Relaxed point defects in Ba4Ti3O10 (Fmm2)

Each is one defect in a periodic cell, named by the atoms that it adds and removes. Nearby atoms may have rearranged, and its site needn't be the most stable one. Unless it was free, the lattice is the bulk crystal's, which may come from another functional.

O in place of one Ba atom (Ba19O51Ti15, charge -3, atomic moments summing to 0.9 μB), loosely relaxed in r2SCAN:
85
Lattice="8.5529 0 2.8616 -2.851 0 8.5847 -2.851 -14.5815 0" pbc="T T T"
O -1.341 -10.451 1.414
O 1.403 -10.682 1.515
O 1.381 -4.074 1.545
O 1.412 -0.103 1.522
O 4.293 -0.028 1.573
Ti 2.838 -10.489 2.798
Ti -0.012 -4.051 2.827
Ti 5.674 -3.924 2.842
Ti -0.011 -0.027 2.805
Ti 2.837 -14.527 2.854
O -2.85 -12.833 2.925
Ba -0.098 -12.557 2.906
Ba 5.707 -12.578 2.939
O 2.645 -8.626 2.855
Ba 2.841 -5.953 2.911
O 5.496 -5.883 2.917
Ba 2.829 -2.001 2.899
O 2.872 -12.652 2.998
Ba 0.01 -8.741 2.993
O -0.039 -6.019 2.986
O -0.013 -2.129 2.982
O 5.674 -2.05 2.972
O 6.289 -7.863 3.288
O 4.286 -10.386 4.169
Ti 5.785 -9.32 4.267
O 1.494 -10.633 4.414
O -1.481 -4.059 4.415
O 1.427 -4.059 4.415
O 7.124 -4.052 4.385
O 4.223 -3.989 4.427
O -1.458 -0.087 4.426
O 1.466 -0.082 4.419
O 4.26 -0.06 4.417
O 7.121 -0.107 4.396
O -1.239 -10.617 4.512
Ba -2.846 -12.57 5.658
Ba -2.847 -8.803 5.694
Ba 5.671 -5.889 5.7
Ti 2.819 -4.048 5.716
Ti 2.863 -0.009 5.687
O 0.053 -12.695 5.826
Ba 2.96 -12.549 5.795
Ti 0.055 -10.6 5.761
Ba 2.858 -8.768 5.832
O 0.075 -8.635 5.845
O -2.878 -6.021 5.838
O 2.836 -6.004 5.829
Ba -0.034 -5.925 5.786
Ba -0.012 -2.01 5.77
Ba 5.684 -2.005 5.791
O 5.638 -8.501 5.87
O 2.834 -2.056 5.858
O -1.384 -10.701 7.235
O 1.44 -10.654 7.293
O -4.232 -10.613 7.253
O -1.427 -4.065 7.276
O 1.387 -4.059 7.272
O 4.267 -4.055 7.287
O -1.411 -0.064 7.274
O 4.304 -0.066 7.282
O 1.392 -0.04 7.28
O 4.131 -10.669 7.391
Ti -2.873 -14.561 8.544
Ti -2.793 -10.497 8.516
Ti 2.848 -14.578 8.568
Ba 0.006 -12.631 8.623
O -2.536 -8.683 8.551
Ba 0.082 -8.695 8.639
O 2.845 -8.618 8.554
Ba -3.001 -6.057 8.622
Ti 5.674 -4.056 8.562
Ti -0.042 -4.046 8.565
Ba -2.854 -2.015 8.614
Ba 2.824 -1.995 8.62
O -2.887 -12.673 8.688
O 2.835 -12.719 8.745
Ti 2.867 -10.488 8.662
O 0.002 -5.993 8.702
Ba 2.841 -5.958 8.709
O -0.012 -2.072 8.682
O 5.681 -2.086 8.711
O 1.335 -10.645 10.08
O 1.418 -3.999 10.137
O 4.228 -4.037 10.145
O 4.237 -0.06 10.162

O in place of one Ba atom (Ba19O51Ti15, charge +1, atomic moments summing to 0.9 μB), loosely relaxed in r2SCAN:
85
Lattice="8.5529 0 2.8616 -2.851 0 8.5847 -2.851 -14.5815 0" pbc="T T T"
O -1.713 -10.428 1.378
O -1.444 -14.575 1.535
O 1.455 -14.55 1.54
O 1.333 -10.65 1.497
O 1.413 -4.003 1.534
Ti 2.73 -10.532 2.732
Ba -0.092 -8.646 2.848
Ti 0.007 -4.02 2.816
Ti 5.698 -4.014 2.815
Ti 0 -0.004 2.801
Ti 5.704 -0.011 2.805
O -2.843 -12.581 2.93
Ba 0 -12.638 2.901
Ba 5.689 -12.617 2.874
O 2.667 -8.675 2.859
O -0.004 -5.947 2.946
Ba 2.908 -5.933 2.885
Ba 2.851 -1.99 2.883
O 2.88 -12.555 2.954
O 5.705 -5.849 2.953
O 0.01 -1.973 2.953
O 5.703 -1.934 2.955
Ti -2.853 -10.546 3.224
O 5.68 -9.875 3.543
O 4.517 -10.43 4.241
O -1.384 -10.638 4.328
O -4.29 -14.577 4.397
O 1.401 -14.567 4.394
O 4.312 -14.571 4.397
O 1.487 -10.605 4.356
O -1.446 -3.997 4.39
O 1.454 -3.998 4.393
O 4.249 -3.968 4.402
O 7.167 -3.967 4.397
O 1.456 0 4.396
Ba 2.931 -8.657 5.702
Ba 0.003 -5.876 5.747
Ba 5.7 -5.929 5.696
Ti 2.851 -4.027 5.682
Ba 0.003 -1.984 5.75
Ba 5.707 -1.983 5.745
Ti 2.856 -0.012 5.666
Ba -2.837 -12.661 5.786
O 0.012 -12.601 5.79
Ba 2.865 -12.629 5.769
Ti 0.153 -10.562 5.772
O 0.004 -8.652 5.751
O 2.854 -5.952 5.806
O -2.85 -5.933 5.828
O 2.847 -1.974 5.819
Ba -2.867 -8.601 5.868
O 5.68 -8.658 6.061
O -4.236 -10.598 7.134
O 4.254 -10.669 7.207
O -1.427 -10.611 7.202
O 1.42 -10.595 7.154
O 4.3 -4.005 7.247
O 4.31 0.001 7.246
O -4.254 -14.579 7.263
O -1.457 -14.567 7.273
O -1.395 -3.993 7.261
O 1.409 -3.998 7.261
Ti 2.848 -14.573 8.531
Ti -2.785 -10.539 8.452
O 2.872 -8.674 8.485
Ti -0.003 -4.032 8.544
Ti 5.692 -4.012 8.532
Ti -0.012 -0.02 8.539
Ba 0.003 -12.634 8.588
Ba 0.055 -8.634 8.612
Ba -2.907 -5.914 8.625
Ba -2.85 -1.989 8.598
Ba 2.846 -1.981 8.599
O -2.899 -12.555 8.679
O 2.839 -12.619 8.664
O -2.7 -8.677 8.651
O 0.008 -5.943 8.673
Ba 2.859 -5.915 8.66
O -0.002 -1.958 8.677
O 5.708 -1.982 8.663
Ti 2.84 -10.496 8.765
O 1.337 -10.596 9.971
O 1.405 -14.577 10.114
O 1.443 -3.968 10.105
O 4.26 -3.963 10.103

O in place of one Ti atom (Ba20O51Ti14, charge -2), loosely relaxed in r2SCAN:
85
Lattice="8.5529 0 2.8616 -2.851 0 8.5847 -2.851 -14.5815 0" pbc="T T T"
O -1.13 -10.656 1.309
O 1.513 -10.591 1.472
O 1.406 -4.043 1.52
O 1.434 -0.07 1.493
O 1.468 -14.573 1.551
Ti 2.857 -14.542 2.832
Ti 2.757 -10.507 2.805
Ti 0 -4.02 2.805
Ti 5.696 -4.002 2.81
Ti 0.007 -0.02 2.782
O -2.851 -12.836 2.927
Ba -0.081 -12.561 2.876
Ba -0.109 -8.787 2.869
Ba 5.726 -8.687 2.855
O 2.764 -8.59 2.892
O -0.035 -6.012 2.944
O 5.701 -5.966 2.939
Ba 2.844 -5.918 2.891
Ba 2.865 -1.981 2.866
O 5.692 -2.034 2.936
O 2.895 -12.591 3.002
Ba 5.72 -12.54 2.978
O 0.006 -2.103 2.96
O 1.49 -10.584 4.363
O -1.456 -4.021 4.389
O 1.45 -4.035 4.38
O 4.256 -4.013 4.381
O 7.146 -4.02 4.375
O -1.462 -0.057 4.416
O 1.48 -0.062 4.394
O 7.137 -0.083 4.372
O 4.275 -0.024 4.404
O -1.265 -10.578 4.453
O 4.223 -10.36 4.573
O 5.437 -9.864 5.208
Ba -2.854 -12.552 5.627
Ba -2.869 -8.78 5.634
O 5.384 -8.403 5.598
Ti 0.01 -14.563 5.665
Ti -0.029 -10.566 5.745
Ba -0.018 -5.904 5.737
Ba 5.682 -5.829 5.73
Ti 2.833 -4.002 5.675
Ba 0.002 -1.986 5.738
Ba 5.698 -1.976 5.742
O 0.041 -12.65 5.8
Ba 2.933 -12.544 5.776
Ba 2.717 -8.665 5.84
O 0.011 -8.593 5.791
O -2.86 -5.982 5.784
O 2.854 -5.951 5.818
O 2.867 -2.038 5.808
O -4.252 -10.589 7.199
O -1.36 -10.609 7.169
O -1.401 -4.025 7.242
O 1.41 -4.014 7.236
O 4.304 -4.004 7.249
O 1.424 -0.053 7.238
O 1.402 -10.596 7.308
O -1.398 -0.026 7.251
O 4.314 -0.027 7.268
O 4.1 -10.576 7.39
Ti 2.85 -14.562 8.546
Ti -2.857 -14.546 8.505
Ti -2.886 -10.536 8.504
O -2.8 -8.59 8.536
Ti 0.003 -4.006 8.53
Ti 5.695 -4.009 8.538
O -2.792 -12.665 8.58
Ba 0.003 -12.615 8.606
Ti 2.813 -10.558 8.596
Ba -0.024 -8.674 8.605
Ba -2.848 -5.91 8.594
Ba 2.851 -5.892 8.614
Ba -2.851 -1.989 8.595
Ba 2.851 -1.974 8.607
O 2.824 -12.645 8.717
O 2.787 -8.584 8.722
O 0.01 -5.967 8.659
O 0.016 -2.05 8.66
O 5.695 -2.033 8.689
O 1.45 -4.022 10.101
O 4.256 -4.022 10.107
O 4.256 -0.018 10.142
O 1.415 -10.581 10.225

O in place of one Ti atom (Ba20O51Ti14, charge -4), loosely relaxed in r2SCAN:
85
Lattice="8.5529 0 2.8616 -2.851 0 8.5847 -2.851 -14.5815 0" pbc="T T T"
O -1.203 -11.393 1.207
O 1.306 -10.544 1.468
O -1.446 -10.011 1.49
O 1.411 -4.008 1.539
O 4.259 -0.058 1.532
O 1.425 -0.033 1.477
Ti -2.848 -14.568 2.79
Ti 2.782 -14.572 2.837
Ti -0.005 -3.984 2.819
Ti 5.678 -3.995 2.813
O 2.754 -12.673 2.922
Ba 5.529 -12.606 2.867
Ti 2.806 -10.496 2.927
O 2.748 -8.562 2.914
Ba 2.83 -5.882 2.906
O 5.684 -5.934 2.934
Ba 2.836 -1.968 2.893
O -2.885 -12.828 2.987
Ba 5.573 -8.639 2.981
O 0.014 -5.934 2.975
O 0.008 -2.071 2.969
O 5.662 -2.044 2.954
Ba -0.018 -12.585 3.052
Ba -0.104 -8.65 3.052
O 4.109 -10.599 4.16
O 1.423 -10.579 4.403
O -1.45 -3.983 4.424
O 1.435 -4.002 4.399
O 4.218 -3.989 4.365
O 7.169 -3.973 4.37
O 1.468 -0.067 4.407
O 4.263 -0.057 4.41
O 7.123 -0.074 4.376
O -1.259 -10.605 4.547
Ba -2.863 -8.757 5.602
Ti -0.029 -14.565 5.742
Ba -2.868 -12.505 5.673
Ti 2.825 -3.996 5.685
Ba 2.946 -12.516 5.784
Ti 0.02 -10.489 5.805
Ba 3.08 -8.764 5.807
O -2.87 -5.937 5.849
Ba -0.014 -5.889 5.773
O 2.816 -5.95 5.816
Ba 5.69 -5.752 5.765
O 2.862 -2.061 5.821
Ba -0.015 -1.967 5.75
Ba 5.686 -1.967 5.754
O 0.032 -12.687 5.861
O 0.056 -8.571 5.857
O 5.635 -8.149 5.863
O -1.43 -10.561 7.247
O 1.388 -4.016 7.247
O -1.422 -0.059 7.24
O 1.438 -0.121 7.215
O 1.408 -10.603 7.292
O -4.356 -10.543 7.273
O -1.418 -4.011 7.266
O 4.275 -3.987 7.28
O 4.293 -0.06 7.27
O 7.071 -0.075 7.274
O 4.1 -10.615 7.408
Ti 2.842 -14.56 8.545
Ti -2.885 -14.523 8.53
O -2.714 -12.729 8.458
O -2.794 -8.492 8.495
Ba -0.03 -12.585 8.629
Ti -2.859 -10.446 8.614
Ba -2.871 -5.893 8.612
Ba 2.847 -5.893 8.605
Ti -0.017 -3.983 8.553
Ti 5.687 -3.996 8.565
Ba -2.872 -1.969 8.604
Ba 2.832 -1.974 8.617
O 2.805 -12.683 8.715
Ti 2.818 -10.494 8.664
Ba -0.046 -8.674 8.652
O 2.781 -8.569 8.708
O -0.004 -5.96 8.689
O -0.009 -2.068 8.668
O 5.678 -2.04 8.708
O 1.288 -10.585 10.07
O 1.441 -4.007 10.102
O 4.237 -3.994 10.121
O 4.2 -0.062 10.133

O in place of one Ti atom (Ba20O51Ti14, charge -1, atomic moments summing to 0.9 μB), loosely relaxed in r2SCAN:
85
Lattice="8.5529 0 2.8616 -2.851 0 8.5847 -2.851 -14.5815 0" pbc="T T T"
O -1.236 -10.556 1.307
O 1.462 -10.583 1.473
O 1.403 -4.036 1.515
O 1.424 -0.066 1.493
O 1.458 -14.559 1.552
Ti 2.845 -14.562 2.821
Ti 2.707 -10.557 2.769
Ba 5.738 -8.664 2.781
Ti -0.002 -4.012 2.801
Ti 5.692 -4.004 2.805
Ti -0.006 -0.017 2.776
O -2.866 -12.827 2.921
Ba -0.115 -12.562 2.869
Ba 5.719 -12.575 2.946
Ba -0.054 -8.753 2.883
O 2.822 -8.629 2.947
O -0.04 -6.009 2.942
O 5.69 -5.963 2.944
Ba 2.838 -5.918 2.889
Ba 2.853 -1.982 2.859
O 5.685 -2.014 2.93
O 2.891 -12.561 3.001
O -0.001 -2.097 2.958
O 1.535 -10.586 4.379
O -1.464 -4.023 4.386
O 1.452 -4.037 4.38
O 4.255 -4.01 4.381
O 7.141 -4.019 4.372
O -1.467 -0.056 4.413
O 1.472 -0.053 4.393
O 7.127 -0.074 4.365
O 4.262 -0.01 4.393
O -1.249 -10.548 4.455
O 4.503 -10.347 4.585
O 5.472 -9.989 5.456
Ba -2.861 -12.559 5.63
O 5.532 -8.567 5.601
Ti 0.004 -14.572 5.651
Ba -2.852 -8.767 5.688
Ba -0.016 -5.903 5.737
Ba 5.69 -5.828 5.725
Ti 2.833 -4.004 5.672
Ba -0.002 -1.984 5.735
Ba 5.695 -1.978 5.735
O 0.03 -12.634 5.795
Ba 2.908 -12.577 5.768
Ti -0.035 -10.582 5.762
Ba 2.719 -8.667 5.818
O 0.041 -8.594 5.808
O -2.866 -5.981 5.775
O 2.868 -5.959 5.812
O 2.861 -2.025 5.804
O -4.257 -10.586 7.184
O -1.381 -10.599 7.18
O -1.405 -4.021 7.238
O 1.406 -4.011 7.233
O 4.304 -4.006 7.243
O -1.403 -0.012 7.249
O 1.41 -0.026 7.243
O 1.395 -10.593 7.308
O 4.31 -0.02 7.26
O 4.09 -10.558 7.358
Ti -2.866 -14.558 8.504
Ti -2.914 -10.55 8.505
O -2.801 -8.595 8.53
Ti -0.003 -4.011 8.528
Ti 5.692 -4.015 8.534
Ti 5.697 0 8.535
O -2.824 -12.626 8.612
Ba -0.007 -12.626 8.595
Ti 2.807 -10.584 8.583
Ba -0.025 -8.668 8.595
Ba -2.851 -5.911 8.598
Ba 2.845 -5.878 8.603
Ba -2.856 -1.99 8.592
Ba 2.844 -1.978 8.599
O 2.824 -12.633 8.705
O 2.788 -8.586 8.706
O 0.006 -5.956 8.659
O 0.011 -2.022 8.653
O 5.689 -2.02 8.687
O 1.445 -4.016 10.101
O 4.252 -4.023 10.106
O 4.244 -0.009 10.136
O 1.407 -10.578 10.234

O in place of one Ti atom (Ba20O51Ti14, charge -3, atomic moments summing to 0.9 μB), loosely relaxed in r2SCAN:
85
Lattice="8.5529 0 2.8616 -2.851 0 8.5847 -2.851 -14.5815 0" pbc="T T T"
O -1.368 -11.118 1.356
O 1.268 -10.535 1.471
O 1.403 -4.011 1.534
O 1.414 -0.075 1.493
O 4.266 -0.056 1.541
O -1.593 -9.768 1.657
Ti 2.806 -14.574 2.822
Ti -0.005 -3.99 2.823
Ti 5.679 -3.993 2.812
Ti -0.005 -0.01 2.787
O 2.765 -12.648 2.911
Ba 5.602 -12.611 2.889
Ti 2.849 -10.536 2.91
O 2.77 -8.569 2.897
Ba 5.554 -8.621 2.861
Ba 2.823 -5.874 2.903
O 5.675 -5.931 2.942
Ba 2.837 -1.974 2.889
O -2.873 -12.845 2.987
Ba -0.044 -12.593 2.969
O 0.003 -5.938 2.981
O -0.003 -2.08 2.98
O 5.667 -2.033 2.952
Ba 0.038 -8.618 3.086
O 4.123 -10.591 4.16
O 1.43 -10.594 4.415
O -1.454 -3.994 4.419
O 1.441 -4.006 4.403
O 4.229 -3.986 4.379
O 7.156 -3.989 4.38
O -1.481 -0.076 4.416
O 1.474 -0.07 4.417
O 7.118 -0.073 4.371
O 4.26 -0.044 4.416
O -1.262 -10.599 4.541
Ba -2.844 -8.787 5.627
Ti -0.006 -14.562 5.704
Ba -2.856 -12.54 5.668
Ti 2.826 -4.001 5.69
O 0.036 -12.661 5.844
Ba 2.961 -12.544 5.769
Ti 0.05 -10.543 5.756
Ba 3.026 -8.793 5.787
O 5.709 -8.202 5.767
O -2.869 -5.956 5.825
O 2.846 -5.962 5.815
Ba -0.005 -5.89 5.785
Ba 5.699 -5.762 5.754
Ba -0.008 -1.969 5.76
O 2.857 -2.044 5.834
Ba 5.685 -1.967 5.756
O 0.058 -8.594 5.876
O 1.394 -4.023 7.25
O -1.426 -0.054 7.246
O 1.409 -0.06 7.247
O -4.35 -10.556 7.286
O -1.466 -10.625 7.269
O 1.418 -10.618 7.29
O -1.42 -4.023 7.262
O 4.281 -3.994 7.272
O 4.29 -0.046 7.275
O 4.122 -10.611 7.394
Ti 2.839 -14.563 8.541
Ti -2.886 -14.528 8.527
O -2.797 -8.55 8.475
O -2.835 -12.694 8.596
Ba -0.037 -12.604 8.621
Ti 2.827 -10.528 8.637
Ti -2.822 -10.448 8.573
Ba -0.026 -8.69 8.625
Ba -2.869 -5.906 8.613
Ba 2.847 -5.892 8.605
Ti -0.016 -3.988 8.555
Ti 5.688 -4.001 8.56
Ba -2.869 -1.979 8.599
Ba 2.828 -1.973 8.611
O 2.816 -12.666 8.714
O 2.789 -8.581 8.672
O -0.005 -5.967 8.69
O -0.008 -2.068 8.664
O 5.677 -2.039 8.704
O 1.282 -10.597 10.06
O 1.436 -4.006 10.106
O 4.239 -4.005 10.122
O 4.207 -0.051 10.13

Ba in place of one O atom (Ba21O49Ti15, charge +2), loosely relaxed in r2SCAN:
85
Lattice="8.5529 0 2.8616 -2.851 0 8.5847 -2.851 -14.5815 0" pbc="T T T"
O 1.472 -10.648 1.51
O 1.354 -3.884 1.477
O 1.413 -0.007 1.547
O -1.465 -10.574 1.552
O 4.333 -0.002 1.566
Ba 2.586 -5.718 2.573
Ti -2.855 -10.717 2.81
O 2.762 -8.57 2.832
Ti 5.678 -4.026 2.848
Ti -0.006 -3.899 2.821
Ti 0.006 -0.04 2.803
Ti 5.718 -0.043 2.824
Ba 5.731 -12.663 2.886
O -2.902 -12.597 2.934
Ba 0.036 -12.636 2.884
Ti 2.914 -10.593 2.858
Ba 0.074 -8.735 2.892
O 5.797 -5.999 2.881
O 0.012 -5.873 2.941
Ba 2.876 -1.959 2.875
O 2.899 -12.545 3.009
O 0.01 -1.961 2.96
O 5.687 -2.012 2.972
O -1.461 -10.582 4.349
O 1.37 -10.615 4.416
O 4.301 -10.301 4.411
Ba 4.303 -7.355 4.388
O 4.288 -4.161 4.381
O 1.496 -3.981 4.369
O 7.143 -3.951 4.41
O -1.449 -0.02 4.398
O 1.461 -0.019 4.384
O 4.26 -0.012 4.405
O 7.159 -0.02 4.405
O -1.376 -3.89 4.455
Ba -2.849 -12.667 5.737
Ba 2.826 -12.652 5.741
Ti -0.089 -10.669 5.657
Ti 2.863 -4.018 5.66
Ba 0.023 -1.959 5.738
Ti 2.849 -0.024 5.661
O -0.029 -12.636 5.778
Ba -2.819 -8.725 5.774
O -0.087 -8.699 5.838
Ba 0.026 -5.885 5.773
O 2.893 -2.037 5.777
Ba 5.686 -1.965 5.76
O 2.792 -6 5.876
O -2.807 -5.903 5.86
Ba 2.483 -8.904 6.093
Ba 5.969 -5.647 6.069
O -4.163 -10.73 7.193
O -1.407 -10.684 7.242
O 4.239 -10.635 7.232
O 1.422 -3.967 7.221
O -1.394 -3.935 7.247
O 1.407 -10.733 7.339
O 4.332 -3.976 7.29
O -1.37 -0.012 7.274
O 1.426 -0.023 7.26
O 4.312 -0.016 7.258
Ti 0.022 -3.951 8.467
Ti 0.017 -0.025 8.527
Ti 5.707 -0.031 8.524
Ba 0.03 -12.666 8.633
Ti -2.702 -10.682 8.575
Ti 2.896 -10.728 8.564
O -2.766 -8.718 8.639
Ba -2.862 -5.885 8.601
O -0.004 -5.902 8.594
Ba 2.871 -5.888 8.614
Ba -2.851 -1.958 8.613
Ba 2.862 -1.983 8.604
O 2.866 -12.654 8.7
O -2.821 -12.631 8.705
Ba -0.002 -8.728 8.667
O 2.861 -8.72 8.664
Ti 5.679 -3.939 8.666
O 0.04 -1.98 8.676
O 5.698 -1.969 8.711
O 1.475 -3.996 10.111
O 4.284 -3.973 10.134
O 4.253 -0.014 10.148
O 1.442 -10.626 10.174
Ba 3.212 -8.893 11.171

Ba in place of one O atom (Ba21O49Ti15, charge +4), loosely relaxed in r2SCAN:
85
Lattice="8.5529 0 2.8616 -2.851 0 8.5847 -2.851 -14.5815 0" pbc="T T T"
O 1.5 -10.575 1.546
O 1.433 -4.09 1.512
O -1.464 -14.576 1.629
O -1.472 -10.512 1.616
O 4.343 -0.006 1.562
Ba 5.706 -8.615 2.745
Ba 0.209 -12.608 2.844
Ti 2.916 -10.57 2.795
Ti -2.811 -9.949 2.802
Ti 0.03 -4.21 2.774
Ti 5.739 -4.049 2.773
Ti 0.043 -0.515 2.814
Ti 5.758 -0.047 2.782
Ba 0.148 -8.638 2.888
O 0.021 -6.041 2.942
Ba 2.92 -5.916 2.88
O 5.718 -5.924 2.884
O 0.026 -2.224 2.926
Ba 2.944 -2.071 2.881
O 2.902 -12.577 3.004
O 2.916 -8.669 2.968
O 5.756 -1.941 2.966
Ba -3.079 -12.521 3.194
O -4.233 -14.562 4.328
O -1.547 -14.527 4.336
O -1.547 -10.522 4.312
O 7.188 -4.046 4.346
O 1.32 -10.572 4.404
O -1.45 -4.023 4.381
O 1.431 -4.048 4.362
O 4.226 -3.974 4.369
O 4.152 -0.013 4.407
O 4.379 -14.541 4.486
O 4.386 -10.54 4.468
Ti 2.731 -0.076 5.642
Ba 2.428 -12.617 5.695
Ti -0.112 -10.54 5.654
Ba 2.722 -8.65 5.734
O 5.73 -8.227 5.683
Ba -0.04 -5.908 5.748
Ba 5.668 -5.739 5.72
Ti 2.789 -4.068 5.657
Ba 5.627 -2.018 5.718
O -0.149 -12.563 5.775
O -0.084 -8.652 5.796
O -2.878 -5.928 5.798
O 2.827 -5.94 5.79
Ba -0.037 -2.052 5.804
O 2.761 -1.941 5.77
Ba -2.885 -8.626 5.857
Ba -2.838 -12.615 6.234
O 1.446 -14.574 7.244
O 1.439 -10.588 7.231
O 4.327 -10.486 7.16
O -1.391 -4.004 7.249
O 1.399 -3.994 7.232
O 4.287 -3.96 7.24
O -4.236 -10.556 7.291
O -1.464 -10.556 7.285
O -1.384 -0.017 7.317
O 1.385 -0.02 7.305
Ti 2.844 -10.566 8.48
Ti 0.004 -4.089 8.545
Ti 5.694 -4.048 8.512
Ba -2.841 -2.05 8.52
Ti 5.704 -0.043 8.47
Ba 0.001 -12.61 8.616
O 2.948 -12.562 8.582
Ti -2.854 -10.52 8.611
Ba 0.013 -8.687 8.598
O 2.86 -8.659 8.618
O 0.032 -5.968 8.64
Ba -2.847 -5.915 8.569
Ba 2.859 -5.884 8.563
Ba 2.855 -2.003 8.581
O 5.729 -1.93 8.628
Ti -0.005 -0.106 8.61
O -2.848 -8.627 8.719
O -0.016 -1.977 8.721
O -2.875 -12.562 8.784
O 1.437 -14.556 10.1
O 1.442 -10.603 10.086
O 1.475 -3.991 10.084
O 4.269 -3.972 10.08
Ba 2.867 -12.609 11.303

Ba in place of one O atom (Ba21O49Ti15, charge +3, atomic moments summing to 0.9 μB), loosely relaxed in r2SCAN:
85
Lattice="8.5529 0 2.8616 -2.851 0 8.5847 -2.851 -14.5815 0" pbc="T T T"
O 1.462 -10.58 1.509
O 1.434 -4.088 1.517
O -1.473 -14.575 1.628
O -1.482 -10.526 1.57
O 4.338 -0.009 1.561
Ti -2.814 -9.942 2.845
Ba 5.709 -8.647 2.772
Ti 0.029 -4.216 2.78
Ti 5.736 -4.041 2.776
Ti 0.031 -0.52 2.817
Ti 5.755 -0.034 2.78
Ba 0.217 -12.584 2.864
Ti 2.896 -10.555 2.899
Ba 0.133 -8.675 2.924
O 2.918 -8.653 2.94
O 0.023 -6.048 2.945
Ba 2.92 -5.921 2.887
O 5.716 -5.923 2.888
O 0.024 -2.228 2.927
Ba 2.941 -2.055 2.882
O 2.904 -12.611 2.987
O 5.753 -1.952 2.968
Ba -3.049 -12.516 3.155
O -4.228 -14.57 4.315
O -1.546 -14.539 4.331
O -1.534 -10.52 4.27
O 7.188 -4.047 4.349
O 1.398 -10.577 4.352
O 4.377 -10.554 4.412
O -1.446 -4.025 4.382
O 1.428 -4.046 4.364
O 4.225 -3.97 4.369
O 4.163 -0.013 4.407
O 4.373 -14.555 4.477
Ti 2.736 -0.052 5.636
Ba 2.443 -12.597 5.721
O 5.732 -8.216 5.693
Ba 5.663 -5.739 5.727
Ti 2.787 -4.055 5.66
Ba 5.619 -2.01 5.72
O -0.137 -12.597 5.759
Ti -0.063 -10.522 5.769
Ba 2.738 -8.675 5.769
O -0.064 -8.629 5.772
O -2.878 -5.926 5.805
Ba -0.038 -5.914 5.758
O 2.827 -5.933 5.795
Ba -0.035 -2.041 5.813
O 2.761 -1.945 5.773
Ba -2.876 -8.664 5.866
Ba -2.837 -12.582 6.213
O 4.342 -10.488 7.105
O -4.282 -10.565 7.22
O -1.452 -10.557 7.246
O 1.387 -10.59 7.183
O 1.399 -3.99 7.234
O 4.286 -3.956 7.244
O 4.297 0 7.241
O -1.394 -4.002 7.253
O -1.387 -0.014 7.307
O 1.382 -0.015 7.299
Ti 5.695 -4.041 8.515
Ba -2.842 -2.039 8.522
Ti 5.701 -0.029 8.469
Ba -0.001 -12.588 8.629
O 2.935 -12.594 8.564
Ti 2.844 -10.551 8.595
Ba 0.011 -8.712 8.638
O 2.85 -8.64 8.595
O 0.03 -5.964 8.646
Ba -2.85 -5.922 8.573
Ba 2.859 -5.889 8.569
Ti 0.002 -4.08 8.551
Ba 2.853 -1.991 8.583
O 5.735 -1.939 8.629
Ti -0.008 -0.082 8.599
Ti -2.839 -10.518 8.688
O -2.863 -8.622 8.695
O -0.021 -1.976 8.722
O -2.884 -12.588 8.767
O 1.452 -10.608 10.042
O 1.439 -14.566 10.094
O 1.471 -3.987 10.085
O 4.27 -3.97 10.083
Ba 2.859 -12.592 11.291

Ti in place of one O atom (Ba20O49Ti16, charge +2, atomic moments summing to 1.8 μB), loosely relaxed in r2SCAN:
85
Lattice="8.5529 0 2.8616 -2.851 0 8.5847 -2.851 -14.5815 0" pbc="T T T"
O 1.435 -14.575 1.527
O 1.401 -10.611 1.492
O 1.42 -4.032 1.536
O -1.652 -10.994 1.635
O -1.673 -14.086 1.688
Ti -3.031 -12.503 1.857
Ti 2.837 -14.561 2.776
O 2.844 -12.611 2.839
Ti 0.016 -4.104 2.825
Ti 5.725 -4.036 2.824
O 0.015 -2.035 2.842
Ti 2.849 -10.631 2.908
Ba 0.052 -8.707 2.899
O 0.024 -5.984 2.943
Ba 2.894 -5.905 2.899
O 5.707 -5.932 2.926
Ba 2.895 -2 2.884
Ba 0.093 -12.586 2.961
Ba 5.704 -8.782 2.96
O 2.916 -8.692 2.97
O 5.76 -1.919 2.99
Ti 0.013 -0.215 3.075
Ti -2.828 -10.345 3.179
O 4.299 -10.912 4.408
O 1.418 -10.579 4.36
O -1.447 -10.498 4.414
O -1.431 -4.006 4.382
O 1.44 -4.001 4.37
O 4.249 -3.985 4.383
O 7.163 -4.031 4.384
O -1.429 -0.09 4.376
O 1.397 -0.037 4.407
O 4.24 -0.008 4.38
O 4.358 -14.174 4.513
Ba -2.819 -12.586 5.725
Ba 2.832 -8.667 5.721
O 5.697 -8.512 5.652
Ba 5.692 -5.878 5.749
Ti 2.839 -4.019 5.673
Ba 5.689 -2.017 5.702
Ti 2.876 -0.043 5.693
O -0.042 -12.617 5.801
Ba 2.653 -12.577 5.828
Ti 0.026 -10.501 5.804
O -0.013 -8.6 5.805
O -2.853 -5.929 5.826
Ba -0.002 -5.887 5.772
O 2.832 -5.926 5.801
Ba -0.005 -2.058 5.813
O 2.826 -1.993 5.787
Ba -2.848 -8.62 5.918
O -4.265 -10.548 7.162
O 1.424 -10.513 7.21
O 4.275 -10.469 7.247
O 4.304 -3.991 7.24
O -1.363 -0.055 7.205
O 4.265 -0.084 7.188
O -1.437 -10.558 7.253
O -1.407 -3.981 7.277
O 1.383 -3.978 7.271
O 1.414 -0.03 7.253
O 2.85 -12.679 8.425
Ti 5.694 -4.029 8.53
Ti 5.659 -0.11 8.452
Ti 0.056 -0.002 8.481
O -2.84 -12.607 8.568
Ba -0.012 -12.588 8.582
Ti -2.787 -10.634 8.589
Ti 2.81 -10.394 8.588
O 2.826 -8.541 8.632
Ba -2.87 -5.897 8.616
Ba 2.837 -5.859 8.608
Ti -0.03 -4.041 8.577
Ba -2.853 -1.957 8.606
Ba 2.834 -2.017 8.615
O 5.697 -2.013 8.643
O -2.948 -8.699 8.748
Ba -0.029 -8.686 8.689
O -0.007 -5.935 8.68
O -0.059 -1.919 8.745
O 1.428 -10.573 10.017
O 4.253 -0.029 10.044
O 1.459 -3.969 10.131
O 4.263 -3.977 10.116
Ba 2.958 -12.62 10.803
